Relaxed structures: P63/mmc Ti(10-10) on I41/amd LuPO4(110)

2 cells of Ti(10-10) on 1 of LuPO4(110), with [1-213] along [1-1-1]; the film is strained by +2.3% and +0.9% in the plane and −1.2% along its normal. The learned potential PET-MAD placed the film on the substrate, for up to three pairs of terminations. DFT then relaxed up to 6 Å on each side of the interface, with the rest of the substrate held and the rest of the film rigid, and the same atoms of each slab alone.

The interface (8 Lu, 32 O, 8 P and 20 Ti atoms), relaxed in r2SCAN+rVV10:
68
Lattice="5.5891 0 0 -2.4616 5.0178 0 0 0 44.8" pbc="T T F"
O 4.391 1.197 7.224
O -1.256 3.81 7.215
P 4.358 2.506 8.012
Lu 0.33 5.015 8.231
O 3.084 2.234 8.911
O 0.037 2.784 8.918
O 1.239 0.346 9.72
O 1.882 4.672 9.727
Lu 1.564 2.51 10.518
P 5.588 0 10.56
O -0.203 1.262 11.404
O 3.334 3.755 11.402
O 2.582 1.259 12.106
O 0.546 3.757 12.107
P 2.795 0 12.956
Lu -1.231 2.509 12.956
O 4.021 0.37 13.802
O -0.894 4.648 13.802
O 0.337 2.139 14.483
O 2.79 2.879 14.483
Lu 0 0 15.328
P 1.564 2.509 15.328
O 1.772 1.245 16.174
O 1.355 3.773 16.174
O 4.567 1.245 16.854
O -1.439 3.773 16.854
Lu 2.795 0 17.7
P -1.231 2.509 17.7
O 3.132 2.139 18.545
O -0.004 2.879 18.545
O 1.227 0.37 19.226
O 1.901 4.648 19.226
P 0 0 20.071
Lu 1.564 2.509 20.071
O -0.211 1.269 20.916
O 3.338 3.75 20.918
O 2.573 1.264 21.608
O 0.554 3.753 21.609
Lu -1.229 2.509 22.45
P 2.794 0 22.455
O 4.006 0.404 23.313
O -0.877 4.616 23.315
O 0.38 2.067 23.937
O 2.751 2.952 23.931
Lu 5.587 0 24.816
P 1.567 2.509 24.804
O 1.894 1.274 25.689
O 1.247 3.75 25.685
Ti 3.565 1.447 27.146
Ti -0.427 3.613 27.137
Ti 0.735 1.131 27.721
Ti 2.41 3.905 27.724
Ti 2.817 0.023 29.426
Ti -1.207 2.533 29.489
Ti 0.022 0.02 30.249
Ti 1.589 2.524 30.151
Ti 3.595 1.278 31.937
Ti -0.431 3.787 31.937
Ti 0.801 1.282 32.749
Ti 2.365 3.791 32.749
Ti 2.805 0.024 34.451
Ti -1.22 2.533 34.451
Ti 0.014 0.029 35.228
Ti 1.578 2.538 35.228
Ti 3.582 1.264 36.815
Ti -0.443 3.773 36.815
Ti 0.786 1.275 37.577
Ti 2.35 3.784 37.577

The slab of I41/amd LuPO4(110) alone (8 Lu, 32 O and 8 P atoms), relaxed in r2SCAN+rVV10:
48
Lattice="5.5891 0 0 -2.4616 5.0178 0 0 0 32" pbc="T T F"
O 4.391 1.197 6.711
O -1.256 3.81 6.702
P 4.358 2.506 7.499
Lu 0.33 5.015 7.718
O 3.084 2.234 8.398
O 0.037 2.784 8.405
O 1.239 0.346 9.207
O 1.882 4.672 9.214
P 5.588 0 10.047
Lu 1.564 2.51 10.005
O -0.203 1.262 10.891
O 3.334 3.755 10.889
O 2.582 1.259 11.593
O 0.546 3.757 11.594
P 2.795 0 12.443
Lu -1.231 2.509 12.443
O 4.021 0.37 13.289
O -0.894 4.648 13.289
O 0.337 2.139 13.97
O 2.79 2.879 13.97
Lu 0 0 14.815
P 1.564 2.509 14.815
O 1.772 1.245 15.661
O 1.355 3.773 15.661
O 4.567 1.245 16.341
O -1.439 3.773 16.341
Lu 2.795 0 17.187
P -1.231 2.509 17.187
O 3.132 2.139 18.032
O -0.004 2.879 18.032
O 1.227 0.37 18.713
O 1.901 4.648 18.713
P 0 0 19.558
Lu 1.564 2.509 19.558
O -0.202 1.268 20.408
O 3.329 3.75 20.409
O 2.597 1.269 21.082
O 0.531 3.749 21.082
P 2.795 0 21.921
Lu -1.231 2.509 21.954
O 4.039 0.353 22.759
O -0.912 4.664 22.759
O 0.289 2.227 23.532
O 2.838 2.791 23.533
Lu 0 0 24.221
P 1.564 2.509 24.428
O 1.589 1.201 25.219
O 1.538 3.817 25.219

The strained slab of P63/mmc Ti(10-10) alone (20 Ti atoms), relaxed in r2SCAN+rVV10:
20
Lattice="5.5891 0 0 -2.4616 5.0178 0 0 0 24" pbc="T T F"
Ti 3.717 1.777 6.693
Ti -0.308 4.286 6.693
Ti 0.926 1.775 7.473
Ti 2.49 4.284 7.473
Ti 2.938 0.52 9.075
Ti -1.087 3.029 9.075
Ti 0.145 0.52 9.884
Ti 1.709 3.029 9.884
Ti 3.722 1.774 11.59
Ti -0.304 4.282 11.59
Ti 0.928 1.777 12.402
Ti 2.492 4.286 12.402
Ti 2.932 0.519 14.104
Ti -1.093 3.028 14.104
Ti 0.141 0.524 14.882
Ti 1.705 3.033 14.882
Ti 3.709 1.759 16.468
Ti -0.316 4.268 16.468
Ti 0.913 1.77 17.23
Ti 2.477 4.279 17.23
